Relaxed surfaces of Sr3Cd2As2Se2 (R-3m)

Miller indices refer to the conventional cell with roughly a = 4.4 Å, c = 87.6 Å. A slab's termination, or an adsorbate's site, needn't be the most stable one. Unless it was free, the lattice is the bulk crystal's, which may come from another functional.

A (0001) slab (4 As, 4 Cd, 4 Se and 6 Sr atoms), relaxed in r2SCAN+rVV10 with the first 12 atoms held:
18
Lattice="4.4393 0 0 -2.2197 3.8446 0 0 0 42.6265" pbc="T T F"
As 0 0 12.288
Cd 2.22 1.282 13.171
Cd 0 0 15.113
As 2.22 1.282 15.997
Sr 0 2.563 17.853
Se 0 0 19.643
Sr 2.22 1.282 21.435
Se 0 2.563 23.227
Sr 0 0 25.02
Se 2.22 1.282 26.813
Sr 0 2.563 28.605
Se 0 0 30.397
Cd 0 0 7.915
As 2.22 1.282 8.501
Sr 0 2.563 10.441
Sr 2.22 1.282 32.185
As 0 2.563 34.129
Cd 0 0 34.719

A (0 1 -1 11) slab (24 As, 24 Cd, 24 Se and 36 Sr atoms), relaxed in r2SCAN+rVV10:
108
Lattice="8.8787 0 0 2.2197 32.3962 0 0 0 25.7846" pbc="T T F"
Sr 2.222 31.847 7.824
Se 4.38 30.013 8.099
Se 8.941 30.013 8.082
Sr 6.661 28.046 8.509
Sr 2.219 27.915 8.594
Cd 4.439 18.915 8.771
Cd 8.88 18.915 8.767
Se 4.459 25.795 8.805
Se 8.859 25.803 8.848
As 2.22 17.496 8.929
As 6.659 17.497 8.93
Cd 2.221 10.565 9.051
Cd 6.656 10.565 9.051
As 4.439 9.152 9.239
As 8.878 9.158 9.24
Sr 2.219 23.713 9.186
Sr 6.66 23.715 9.191
Sr 4.44 15.331 9.4
Sr 8.879 15.331 9.4
As 4.439 21.478 9.397
As 8.88 21.477 9.395
As 2.22 13.129 9.677
As 6.659 13.128 9.677
Sr 2.211 6.98 9.755
Sr 6.666 6.98 9.754
Se 8.877 4.809 10.041
Se 4.44 4.855 10.054
Cd 2.218 20.291 10.376
Cd 6.661 20.291 10.374
Se 8.88 0.571 10.617
Sr 2.27 2.738 10.565
Sr 6.607 2.736 10.569
Cd 4.439 11.947 10.677
Cd 8.879 11.948 10.677
Se 4.435 0.593 10.842
Sr 4.5 30.733 11.1
Sr 8.818 30.734 11.095
Cd 2.22 17.281 11.645
Cd 6.659 17.281 11.645
Se 6.668 28.532 11.568
Se 2.208 28.552 11.605
Sr 4.439 26.378 11.882
Sr 8.879 26.382 11.907
Cd 4.439 8.983 11.96
Cd 8.878 8.985 11.962
Se 2.21 24.166 12.227
Se 6.67 24.165 12.235
As 4.439 15.924 12.464
As 8.879 15.922 12.464
Sr 4.44 21.988 12.625
Sr 8.879 21.993 12.637
As 2.219 7.626 12.781
As 6.659 7.627 12.781
Sr 2.22 13.689 12.892
Sr 6.658 13.689 12.892
As 2.22 19.751 13.004
As 6.66 19.751 13.003
Sr 8.879 5.385 13.147
Sr 4.439 5.39 13.16
As 4.439 11.453 13.321
As 8.879 11.455 13.321
Se 2.209 3.212 13.55
Se 6.669 3.212 13.557
Cd 4.44 18.395 13.825
Cd 8.879 18.392 13.822
Sr 4.44 0.999 13.902
Sr 8.878 0.996 13.878
Cd 2.219 10.097 14.139
Cd 6.659 10.097 14.14
Se 4.431 31.241 14.216
Se 8.89 31.222 14.18
Sr 2.281 29.039 14.69
Sr 6.599 29.041 14.685
Se 4.444 26.785 14.943
Cd 4.439 15.431 15.107
Cd 8.879 15.43 15.108
Sr 2.272 24.642 15.215
Sr 6.609 24.64 15.219
Se 8.877 26.807 15.168
Cd 2.218 7.086 15.41
Cd 6.661 7.086 15.408
Se 4.439 22.522 15.73
Se 8.881 22.569 15.743
Sr 2.213 20.397 16.03
Sr 6.667 20.397 16.03
As 2.22 14.249 16.108
As 6.659 14.249 16.108
As 4.44 5.9 16.387
As 8.877 5.9 16.39
Sr 4.439 12.047 16.385
Sr 8.879 12.046 16.385
As 4.44 18.225 16.546
As 8.879 18.22 16.545
Sr 2.219 3.663 16.593
Sr 6.659 3.664 16.598
Cd 2.222 16.812 16.734
Cd 6.657 16.812 16.734
Se 8.898 1.575 16.937
As 2.22 9.88 16.855
As 6.659 9.882 16.855
Se 4.42 1.583 16.979
Cd 4.44 8.463 17.014
Cd 8.878 8.463 17.017
Sr 8.879 31.859 17.191
Sr 4.437 31.727 17.276
Se 2.158 29.76 17.703
Se 6.718 29.761 17.685
Sr 8.877 27.926 17.961

A (0 1 -1 17) slab (16 As, 16 Cd, 16 Se and 24 Sr atoms), relaxed in r2SCAN+rVV10 with the first 29 atoms held:
72
Lattice="4.4393 0 0 2.2197 36.4063 0 0 0 26.8627" pbc="T T F"
As 4.439 5.6 11.115
Sr 2.22 7.85 11.197
As 4.439 10.101 11.278
Cd 2.22 4.125 11.613
Cd 2.22 1.035 12.505
As 2.22 13.84 12.471
Sr 4.439 16.094 12.555
Se 2.22 18.295 12.599
Sr 4.439 20.497 12.645
Se 2.22 22.7 12.691
Sr 4.439 24.903 12.737
Se 2.22 27.106 12.783
Sr 4.439 29.309 12.829
Se 2.22 31.512 12.874
Sr 4.439 33.713 12.919
Cd 4.439 12.365 12.969
As 2.22 35.966 13.002
Cd 4.439 9.275 13.86
As 2.22 3.299 14.195
Sr 4.439 5.55 14.277
As 2.22 7.801 14.359
Cd 4.439 1.824 14.693
As 4.439 11.539 15.552
Sr 2.22 13.793 15.635
Cd 2.22 35.141 15.585
Se 4.439 15.994 15.68
Sr 2.22 18.196 15.725
Se 4.439 20.399 15.771
Sr 2.22 22.603 15.817
As 2.22 7.923 7.999
Sr 4.439 10.131 8.105
As 2.22 12.39 8.108
Cd 4.439 13.809 8.198
Cd 4.439 6.741 8.606
As 4.439 16.231 9.282
Sr 2.22 18.451 9.51
Se 4.439 20.618 9.513
Sr 2.22 22.798 9.637
Se 4.439 24.992 9.597
Sr 2.22 27.166 9.732
Se 4.439 29.382 9.687
As 2.22 1.78 9.828
Cd 4.439 3.208 9.818
Sr 2.22 31.536 9.82
Se 4.439 33.767 9.79
Sr 2.22 35.898 9.891
Cd 2.22 14.853 9.99
Cd 2.22 11.596 10.704
Se 4.439 24.801 15.841
Sr 2.22 27.001 15.932
Se 4.439 29.2 15.931
Cd 2.22 10.056 16.12
Sr 2.22 31.361 16.057
As 4.439 33.723 16.187
Cd 2.22 6.869 16.847
As 4.439 1.096 17.37
Sr 2.22 3.327 17.359
Cd 4.439 36.091 17.428
As 4.439 5.486 17.565
Cd 4.439 7.914 18.662
As 2.22 9.327 18.748
Sr 4.439 11.605 18.662
Sr 4.439 15.957 18.734
Cd 4.439 32.472 18.656
Se 2.22 13.756 18.777
Sr 4.439 20.327 18.826
Se 2.22 18.131 18.86
Se 2.22 22.504 18.944
Sr 4.439 24.694 18.912
Se 2.22 26.857 19.038
Sr 4.439 29.046 19.072
As 2.22 31.269 19.231

A (01-18) slab (24 As, 24 Cd, 24 Se and 36 Sr atoms), relaxed in r2SCAN+rVV10:
108
Lattice="8.8787 0 0 0 30.9177 0 0 0 26.3423" pbc="T T F"
Se 0 4.631 7.676
Se 6.659 24.239 7.779
Sr 2.026 2.692 8.417
Sr 6.848 2.698 8.43
Cd 2.209 17.69 8.433
Sr 8.682 22.28 8.449
Cd 6.663 17.572 8.503
Sr 4.636 22.283 8.463
As 4.409 16.282 8.843
Se 4.442 0.815 8.877
As 0.026 16.28 8.864
As 2.213 20.307 8.883
Se 8.872 0.609 9.027
As 6.665 20.138 8.982
Sr 2.214 14.157 9.544
Sr 6.663 14.157 9.535
Cd -0.001 9.417 9.617
Cd 4.437 9.457 9.612
Sr 6.638 29.519 9.604
Sr 2.246 29.583 9.695
As 2.235 8.082 10.007
As 6.64 8.079 9.977
As 0 12.022 10.041
As 4.438 12.051 10.049
Cd 4.398 19.094 10.002
Cd 0.039 19.104 10.07
Se 0.041 27.513 10.2
Se 4.405 27.512 10.196
Sr 8.874 5.884 10.386
Sr 6.663 25.396 10.554
Sr 4.443 6.019 10.777
Sr 2.221 25.495 10.916
Cd 2.222 10.92 11.144
Cd 6.656 10.924 11.135
Se 2.261 3.806 11.262
Se 6.616 3.803 11.267
Se 0.044 23.266 11.356
Se 4.398 23.271 11.363
Cd 4.433 16.327 11.585
Cd 0.006 16.37 11.609
Sr 4.428 1.678 11.93
Sr 0.015 1.679 11.985
Sr 2.22 21.145 12.052
Sr 6.662 21.134 12.076
As 2.217 15.083 12.521
As 6.662 15.083 12.506
Se 6.653 30.488 12.512
Se 2.226 30.52 12.622
Cd 2.202 8.132 12.719
Cd 6.677 8.133 12.688
As 4.431 18.937 12.663
As 0.008 18.987 12.743
Sr 0 12.909 13.171
Sr 4.439 12.909 13.171
Sr 0 28.368 13.171
Sr 4.439 28.368 13.171
As 8.87 6.831 13.599
Cd 6.677 17.686 13.624
As 4.448 6.882 13.679
Cd 2.201 17.685 13.654
Se 6.653 26.216 13.72
As 2.217 10.735 13.836
As 6.662 10.735 13.821
Se 2.225 26.248 13.83
Sr 2.217 4.684 14.266
Sr 6.659 4.674 14.291
Sr 4.451 24.141 14.412
Sr 8.864 24.139 14.357
Cd 8.873 9.449 14.733
Cd 4.445 9.491 14.757
Se 4.481 2.547 14.979
Se 8.835 2.552 14.986
Se 2.263 22.016 15.075
Se 6.617 22.013 15.08
Cd 2.223 14.894 15.208
Cd 6.657 14.898 15.198
Sr 6.657 0.323 15.426
Sr 4.436 19.799 15.566
Sr 2.215 0.422 15.789
Sr 0.005 19.935 15.956
Se 4.473 29.224 16.146
Se 8.838 29.223 16.142
Cd 4.481 6.725 16.341
Cd 8.84 6.715 16.273
As 0 13.796 16.301
As 4.441 13.767 16.293
As 6.643 17.737 16.335
As 2.239 17.74 16.366
Sr 6.633 27.153 16.647
Cd 0.001 16.401 16.726
Cd 4.441 16.361 16.73
Sr 2.241 27.217 16.738
Sr 2.215 11.661 16.807
Sr 6.665 11.661 16.798
Se 0.007 25.209 17.315
As 2.213 5.68 17.36
As 6.666 5.511 17.459
As 4.469 9.537 17.499
As 8.853 9.539 17.479
Se 4.437 25.004 17.466
Cd 2.215 8.247 17.84
Sr 0.196 3.539 17.893
Sr 4.243 3.535 17.879
Cd 6.67 8.129 17.909
Sr 2.03 23.121 17.912
Sr 6.853 23.126 17.925
Se 2.22 1.58 18.563
Se 0 21.187 18.667
